Relaxed structures: P63/mmc PtSb(10-10) on I4/m Ga2Te5(101)

2 cells of PtSb(10-10) on 1 of Ga2Te5(101), with [1-213] along [1-1-1]; the film is strained by −3.6% and −4.4% in the plane and +4.5% along its normal. The learned potential PET-MAD placed the film on the substrate, for up to three pairs of terminations. DFT then relaxed up to 6 Å on each side of the interface, with the rest of the substrate held and the rest of the film rigid, and the same atoms of each slab alone.

The interface (10 Ga, 16 Pt, 16 Sb and 25 Te atoms), relaxed in r2SCAN+rVV10:
67
Lattice="6.6256 0 0 1.7763 6.383 0 0 0 53.76" pbc="T T F"
Te 3.451 4.487 6.754
Te 6.546 1.798 7.75
Ga 2.31 2.756 8.192
Te 5.634 4.567 8.553
Te 3.327 0.951 9.782
Ga 0.714 0.62 10.01
Te 1.685 4.558 10.421
Te 6.384 1.681 12.252
Ga 7.345 5.58 12.668
Te 4.734 5.309 13.006
Te 2.256 1.714 13.971
Te 1.555 4.502 14.937
Ga 5.569 4.231 15.274
Te 4.754 1.747 15.691
Te 4.607 5.365 17.464
Ga 3.793 2.881 17.881
Te 1.181 2.61 18.218
Te 7.105 5.398 19.184
Te 4.628 1.803 20.149
Ga 2.016 1.532 20.487
Te 2.978 5.431 20.904
Te 1.055 2.666 22.677
Ga 0.24 0.182 23.093
Te 6.031 6.294 23.431
Te 3.553 2.699 24.396
Te 2.851 5.487 25.362
Ga 6.865 5.216 25.7
Te 6.051 2.732 26.116
Te 5.891 6.334 27.897
Ga 5.109 3.848 28.316
Te 2.486 3.54 28.585
Te 1.838 6.339 29.59
Te 5.941 2.734 30.578
Ga 3.265 2.449 30.831
Te 4.256 6.351 31.397
Sb 5.523 0.3 33.133
Sb 3.111 3.497 33.248
Pt 3.196 6.074 33.864
Pt 5.542 2.852 34.237
Pt 7.688 4.472 34.633
Pt 3.469 1.242 34.694
Sb 1.018 1.869 35.524
Sb 5.288 5.147 35.599
Sb 4.431 1.954 37.02
Sb 1.993 5.134 36.991
Pt 6.832 1.251 37.993
Pt 4.396 4.442 38
Pt 2.28 2.841 38.469
Pt 6.488 6.026 38.455
Sb 2.401 0.409 39.593
Sb 6.601 3.601 39.593
Sb 5.713 0.409 40.732
Sb 3.289 3.601 40.732
Pt 3.451 1.207 42.04
Pt 5.55 2.802 42.032
Pt 7.652 4.399 42.04
Pt 3.125 5.994 42.032
Sb 1.185 2.001 43.322
Sb 5.386 5.193 43.322
Sb 4.498 2.005 44.493
Sb 2.073 5.197 44.493
Pt 6.758 1.209 45.703
Pt 2.233 2.799 45.705
Pt 4.334 4.401 45.703
Pt 6.433 5.991 45.705
Sb 2.396 0.407 47.018
Sb 6.597 3.598 47.018

The strained slab of P63/mmc PtSb(10-10) alone (16 Pt and 16 Sb atoms), relaxed in r2SCAN+rVV10:
32
Lattice="6.6256 0 0 1.7763 6.383 0 0 0 26.88" pbc="T T F"
Sb 5.685 0.376 6.599
Sb 3.26 3.568 6.599
Pt 3.425 1.178 7.901
Pt 5.522 2.769 7.899
Pt 7.626 4.369 7.901
Pt 3.098 5.96 7.899
Sb 1.161 1.974 9.074
Sb 5.362 5.165 9.074
Sb 4.473 1.972 10.286
Sb 2.049 5.163 10.286
Pt 6.741 1.178 11.557
Pt 2.213 2.772 11.575
Pt 4.317 4.369 11.557
Pt 6.414 5.964 11.574
Sb 2.375 0.378 12.87
Sb 6.576 3.57 12.87
Sb 5.688 0.378 14.01
Sb 3.264 3.57 14.01
Pt 3.426 1.176 15.318
Pt 5.524 2.771 15.309
Pt 7.627 4.368 15.318
Pt 3.1 5.962 15.309
Sb 1.16 1.97 16.6
Sb 5.361 5.162 16.6
Sb 4.473 1.974 17.771
Sb 2.048 5.166 17.771
Pt 6.733 1.178 18.98
Pt 2.207 2.768 18.983
Pt 4.308 4.37 18.98
Pt 6.408 5.959 18.983
Sb 2.371 0.376 20.295
Sb 6.572 3.567 20.295
